Relaxed structures: R-3m BaSiF6(10-10) on Ia-3 Sc2O3(100)

2 cells of BaSiF6(10-10) on 1 of Sc2O3(100), with [1-21-3] along [001]; the film is strained by +0.3% and −2.4% in the plane and +1.3% along its normal. The learned potential PET-MAD placed the film on the substrate, for up to three pairs of terminations. DFT then relaxed up to 6 Å on each side of the interface, with the rest of the substrate held and the rest of the film rigid, and the same atoms of each slab alone.

The interface (18 Ba, 108 F, 96 O, 64 Sc and 18 Si atoms), relaxed in r2SCAN+rVV10:
304
Lattice="9.8413 0 0 0 9.8413 0 0 0 53.76" pbc="T T F"
O 8.388 6.138 6.653
Sc 4.569 7.184 7.843
Sc 9.37 7.322 7.816
Sc 7.641 4.934 8.031
Sc 2.415 0.118 8.172
O 1.343 8.156 8.365
O 6.145 6.564 8.635
O 3.66 1.528 8.659
O 8.879 3.501 8.721
O 3.496 5.941 8.754
O 8.446 8.693 8.815
O 6.584 0.968 8.851
O 3.908 8.7 8.868
O 6.215 3.91 9.113
O 1.175 1.056 9.27
O 8.749 6.106 9.31
Sc 7.415 2.397 9.825
Sc 5.095 0.454 9.864
Sc 2.434 7.289 10.045
Sc 5.031 5.153 10.056
Sc 7.355 7.495 10.117
Sc 9.763 9.535 10.105
Sc 2.573 2.319 10.154
Sc 9.694 4.529 10.214
O 8.801 1.177 11.03
O 3.891 3.724 10.997
O 1.097 6.072 10.967
O 5.934 8.697 10.997
O 1.197 3.401 11.325
O 6.449 6.015 11.348
O 1.532 8.728 11.275
O 3.427 1.044 11.365
O 6.106 1.559 11.426
O 8.313 3.835 11.411
O 3.746 6.428 11.419
O 8.649 8.365 11.509
Sc 2.495 4.914 12.146
Sc 7.33 0.061 12.16
Sc 4.619 2.433 12.51
Sc 9.478 2.442 12.513
Sc 0.35 7.385 12.51
Sc 5.262 7.389 12.492
Sc 2.473 9.826 12.847
Sc 7.369 4.925 12.87
O 1.17 1.522 13.563
O 6.091 3.399 13.563
O 8.671 6.442 13.563
O 3.75 8.32 13.563
O 8.32 1.066 13.668
O 3.399 3.855 13.668
O 1.522 5.987 13.668
O 6.442 8.775 13.668
O 3.855 1.17 14.019
O 8.775 3.75 14.019
O 5.987 6.091 14.019
O 1.066 8.671 14.019
Sc 0 0.351 14.958
Sc 2.46 2.46 14.958
Sc 7.381 2.46 14.958
Sc 4.921 4.57 14.958
Sc 0 5.272 14.958
Sc 2.46 7.381 14.958
Sc 7.381 7.381 14.958
Sc 4.921 9.49 14.958
O 5.987 1.17 15.896
O 1.066 3.75 15.896
O 3.855 6.091 15.896
O 8.775 8.671 15.896
O 1.522 1.066 16.248
O 6.442 3.855 16.248
O 8.32 5.987 16.248
O 3.399 8.775 16.248
O 8.671 1.522 16.352
O 3.75 3.399 16.352
O 1.17 6.442 16.352
O 6.091 8.32 16.352
Sc 7.381 0 17.067
Sc 2.46 4.921 17.067
Sc 0.351 2.46 17.418
Sc 5.272 2.46 17.418
Sc 4.57 7.381 17.418
Sc 9.49 7.381 17.418
Sc 2.46 0 17.769
Sc 7.381 4.921 17.769
O 3.75 1.522 18.484
O 8.671 3.399 18.484
O 6.091 6.442 18.484
O 1.17 8.32 18.484
O 6.442 1.066 18.588
O 1.522 3.855 18.588
O 3.399 5.987 18.588
O 8.32 8.775 18.588
O 1.066 1.17 18.939
O 5.987 3.75 18.939
O 8.775 6.091 18.939
O 3.855 8.671 18.939
Sc 4.921 0.351 19.878
Sc 2.46 2.46 19.878
Sc 7.381 2.46 19.878
Sc 0 4.57 19.878
Sc 4.921 5.272 19.878
Sc 2.46 7.381 19.878
Sc 7.381 7.381 19.878
Sc 0 9.49 19.878
O 8.775 1.17 20.817
O 3.855 3.75 20.817
O 1.066 6.091 20.817
O 5.987 8.671 20.817
O 3.399 1.066 21.168
O 8.32 3.855 21.168
O 6.442 5.987 21.168
O 1.522 8.775 21.168
O 6.091 1.522 21.273
O 1.17 3.399 21.273
O 3.75 6.442 21.273
O 8.671 8.32 21.273
Sc 2.472 4.913 21.942
Sc 7.374 0.018 21.99
Sc 9.483 2.462 22.316
Sc 0.353 7.406 22.34
Sc 5.256 7.391 22.318
Sc 4.573 2.456 22.361
Sc 7.36 4.932 22.715
Sc 2.483 9.801 22.691
O 1.161 1.487 23.35
O 6.09 3.421 23.44
O 1.534 5.982 23.416
O 3.758 8.296 23.383
O 8.315 1.108 23.512
O 3.375 3.844 23.466
O 6.421 8.781 23.486
O 8.658 6.447 23.553
O 8.771 3.775 23.843
O 1.054 8.669 23.823
O 3.865 1.158 23.89
O 5.966 6.124 23.862
Sc 2.404 2.407 24.713
Sc 0.156 5.301 24.662
Sc 0.035 0.327 24.78
Sc 7.453 2.507 24.781
Sc 4.82 4.688 24.795
Sc 7.295 7.544 24.756
Sc 2.486 7.348 24.871
Sc 4.825 9.373 24.902
O 8.656 8.803 25.594
O 6.085 1.077 25.682
O 1.005 3.716 25.669
O 3.675 5.938 25.789
O 1.097 6.393 26.023
O 3.302 8.787 25.988
O 1.454 1.073 26.112
O 3.618 3.349 26.054
O 6.354 3.866 26.187
O 6.186 8.338 26.241
O 8.619 1.635 26.288
Sc 5.136 2.441 26.717
Sc 7.465 9.757 26.793
Sc 2.227 4.89 26.866
Sc 0.473 2.381 27.178
F 8.846 5.87 27.625
F 3.98 1.092 27.899
F 9.64 8.106 28.173
Ba 2.349 8.85 28.186
O 1.534 3.598 28.281
F 6.138 1.815 28.533
F 1.283 6.264 28.592
F 4.399 3.291 28.681
Ba 6.941 4.527 28.849
F 7.988 0.14 29.011
Si 9.518 6.663 28.985
F 0.431 0.815 29.141
F 8.67 2.485 29.186
Si 4.58 1.74 29.384
F 7.912 7.063 29.447
F 3.543 5.544 29.619
F 4.967 0.212 29.827
F 9.332 5.174 29.799
F 3.07 1.703 29.975
Si 8.924 1.092 30.143
F 3.981 7.767 30.313
F 5.69 6.144 30.44
F 0.281 7.345 30.404
F 5.256 2.479 30.684
Ba 1.661 3.873 30.757
F 7.527 1.38 31.038
Si 4.095 6.254 31.035
F 9.176 9.544 31.056
F 9.815 1.968 31.249
Ba 6.571 8.606 31.19
F 4.223 4.712 31.735
F 2.526 6.359 31.651
F 7.438 4.561 31.815
F 2.504 9.534 31.82
F 8.011 6.843 32.446
F 4.731 6.951 32.444
F 4.778 0.323 32.496
F 3.062 1.974 32.523
F 9.695 5.207 32.51
Si 3.211 0.421 33.147
Ba 0.779 7.802 33.058
Ba 5.627 2.907 33.233
Si 8.148 5.318 33.155
F 1.672 0.499 33.866
F 1.707 3.784 33.881
F 8.296 3.802 33.864
F 6.592 5.419 33.866
F 3.376 8.723 33.864
F 6.628 8.705 33.881
F 3.896 1.135 34.531
F 7.144 1.115 34.549
F 2.223 6.036 34.549
F 8.817 6.056 34.531
F 3.931 4.423 34.557
F 8.852 9.344 34.557
Ba 9.77 2.05 35.251
Si 2.39 4.509 35.25
Ba 4.849 6.971 35.251
Si 7.311 9.429 35.25
F 2.556 2.982 35.95
F 7.476 7.902 35.95
F 5.808 2.964 35.967
F 0.851 4.599 35.952
F 0.887 7.885 35.967
F 5.772 9.52 35.952
F 1.403 0.295 36.635
F 7.997 0.315 36.617
F 8.032 3.603 36.642
F 3.076 5.235 36.617
F 6.324 5.216 36.635
F 3.111 8.524 36.642
Ba 4.029 1.23 37.337
Si 6.491 3.689 37.336
Ba 8.95 6.151 37.337
Si 1.57 8.609 37.336
F 6.656 2.162 38.036
F 4.952 3.779 38.038
F 1.736 7.082 38.036
F 0.031 8.7 38.038
F 0.067 2.144 38.053
F 4.988 7.065 38.053
F 2.291 2.783 38.728
F 0.583 4.396 38.721
F 7.177 4.415 38.703
F 7.212 7.704 38.728
F 2.256 9.336 38.703
F 5.503 9.316 38.721
Ba 8.13 0.41 39.423
Si 0.75 2.868 39.422
Ba 3.209 5.331 39.423
Si 5.671 7.789 39.422
F 0.916 1.342 40.121
F 4.167 1.324 40.139
F 9.053 2.959 40.124
F 9.088 6.245 40.139
F 5.836 6.262 40.121
F 4.132 7.88 40.124
F 6.392 1.963 40.814
F 1.436 3.595 40.788
F 4.683 3.576 40.806
F 1.471 6.884 40.814
F 6.356 8.516 40.788
F 9.604 8.496 40.806
Si 4.849 2.051 41.509
Ba 7.323 4.517 41.527
Si 9.77 6.972 41.509
Ba 2.402 9.437 41.527
F 5.005 0.521 42.213
F 3.304 2.162 42.199
F 0.084 5.442 42.213
F 8.225 7.082 42.199
F 8.157 0.433 42.319
F 3.236 5.354 42.319
F 0.567 1.03 42.884
F 8.764 2.694 42.868
F 5.552 2.785 42.865
F 5.488 5.95 42.884
F 3.843 7.615 42.868
F 0.631 7.706 42.865
Si 8.905 1.19 43.629
Ba 1.503 3.619 43.612
Si 3.985 6.11 43.629
Ba 6.424 8.54 43.612
F 7.389 1.329 44.391
F 4.111 4.603 44.416
F 7.545 4.714 44.369
F 2.468 6.25 44.391
F 9.032 9.524 44.416
F 2.625 9.634 44.369
F 9.656 1.934 44.894
F 4.736 6.855 44.894
F 4.856 0.371 45.065
F 3.176 2.044 45.062
F 9.777 5.292 45.065
F 8.097 6.964 45.062
Ba 5.78 2.985 45.624
Ba 0.86 7.906 45.624
Si 3.295 0.481 45.808
Si 8.216 5.402 45.808
F 1.745 0.617 46.423
F 6.665 5.537 46.423
F 8.317 3.854 46.459
F 3.396 8.774 46.459
F 4.035 1.264 47.099
F 8.956 6.184 47.099

The strained slab of R-3m BaSiF6(10-10) alone (18 Ba, 108 F and 18 Si atoms), relaxed in r2SCAN+rVV10:
144
Lattice="9.8413 0 0 0 9.8413 0 0 0 33.6" pbc="T T F"
F 3.991 1.191 7.093
F 8.906 6.115 7.097
F 6.279 1.846 7.734
F 4.64 3.492 7.739
F 1.361 6.764 7.74
F 9.56 8.414 7.738
Si 4.743 1.954 8.377
Si 9.664 6.876 8.377
Ba 7.176 4.374 8.537
Ba 2.256 9.293 8.538
F 4.868 0.396 9.116
F 3.183 2.084 9.107
F 9.793 5.315 9.109
F 8.101 7.008 9.101
F 8.218 0.496 9.249
F 3.297 5.418 9.249
F 0.648 1.101 9.771
F 5.425 2.637 9.815
F 8.838 2.771 9.773
F 5.567 6.023 9.768
F 0.503 7.558 9.814
F 3.921 7.691 9.771
Si 8.965 1.243 10.52
Ba 1.609 3.742 10.542
Si 4.043 6.164 10.52
Ba 6.529 8.663 10.543
F 7.46 1.429 11.277
F 7.402 4.574 11.27
F 4.204 4.658 11.28
F 2.542 6.347 11.282
F 2.481 9.497 11.271
F 9.123 9.581 11.285
F 9.722 1.995 11.829
F 4.792 6.924 11.83
F 4.729 0.279 11.943
F 3.033 1.914 11.932
F 9.649 5.199 11.944
F 7.954 6.836 11.932
Si 3.186 0.386 12.633
Ba 5.631 2.846 12.622
Si 8.107 5.307 12.633
Ba 0.711 7.767 12.622
F 1.648 0.478 13.328
F 1.683 3.764 13.344
F 8.273 3.782 13.326
F 6.568 5.399 13.328
F 3.352 8.702 13.326
F 6.604 8.685 13.344
F 3.872 1.115 13.993
F 7.12 1.095 14.011
F 3.908 4.403 14.019
F 2.199 6.016 14.011
F 8.793 6.035 13.993
F 8.828 9.324 14.019
Ba 9.746 2.03 14.713
Si 2.366 4.489 14.713
Ba 4.825 6.951 14.713
Si 7.287 9.409 14.713
F 5.784 2.944 15.43
F 2.532 2.962 15.412
F 0.828 4.579 15.414
F 0.863 7.865 15.43
F 7.453 7.882 15.412
F 5.748 9.5 15.414
F 1.379 0.275 16.097
F 7.973 0.295 16.079
F 8.008 3.583 16.105
F 3.052 5.215 16.079
F 6.3 5.196 16.097
F 3.087 8.504 16.105
Ba 4.005 1.21 16.799
Si 6.467 3.668 16.799
Ba 8.926 6.131 16.799
Si 1.546 8.589 16.799
F 0.043 2.124 17.515
F 6.633 2.142 17.498
F 4.928 3.759 17.5
F 4.964 7.045 17.515
F 1.712 7.062 17.498
F 0.008 8.68 17.5
F 2.267 2.763 18.191
F 0.559 4.375 18.183
F 7.153 4.395 18.165
F 7.188 7.684 18.191
F 2.232 9.316 18.165
F 5.48 9.296 18.183
Ba 8.106 0.39 18.885
Si 0.726 2.848 18.884
Ba 3.185 5.311 18.885
Si 5.647 7.769 18.884
F 0.892 1.321 19.584
F 4.144 1.304 19.601
F 9.029 2.939 19.586
F 5.812 6.242 19.584
F 9.064 6.225 19.601
F 4.108 7.859 19.586
F 6.368 1.943 20.277
F 1.412 3.575 20.251
F 4.66 3.555 20.269
F 1.447 6.864 20.277
F 6.333 8.496 20.251
F 9.58 8.476 20.269
Si 4.825 2.031 20.971
Ba 7.299 4.497 20.99
Si 9.746 6.952 20.971
Ba 2.378 9.417 20.99
F 4.981 0.501 21.676
F 3.28 2.142 21.661
F 0.061 5.422 21.676
F 8.201 7.062 21.661
F 8.133 0.413 21.782
F 3.213 5.334 21.782
F 0.544 1.01 22.347
F 8.74 2.674 22.331
F 5.528 2.765 22.327
F 5.464 5.93 22.347
F 3.82 7.595 22.331
F 0.607 7.686 22.327
Si 8.882 1.169 23.092
Ba 1.479 3.599 23.074
Si 3.961 6.09 23.092
Ba 6.4 8.519 23.074
F 7.522 4.694 23.831
F 2.601 9.614 23.831
F 7.365 1.309 23.854
F 4.088 4.583 23.878
F 2.444 6.229 23.854
F 9.008 9.504 23.878
F 9.633 1.914 24.357
F 4.712 6.835 24.357
F 4.833 0.351 24.527
F 3.153 2.024 24.524
F 9.753 5.271 24.527
F 8.073 6.944 24.524
Ba 5.757 2.965 25.086
Ba 0.836 7.886 25.086
Si 3.272 0.461 25.27
Si 8.192 5.381 25.27
F 1.721 0.596 25.885
F 8.293 3.834 25.922
F 6.641 5.517 25.885
F 3.372 8.754 25.922
F 4.011 1.244 26.561
F 8.932 6.164 26.561
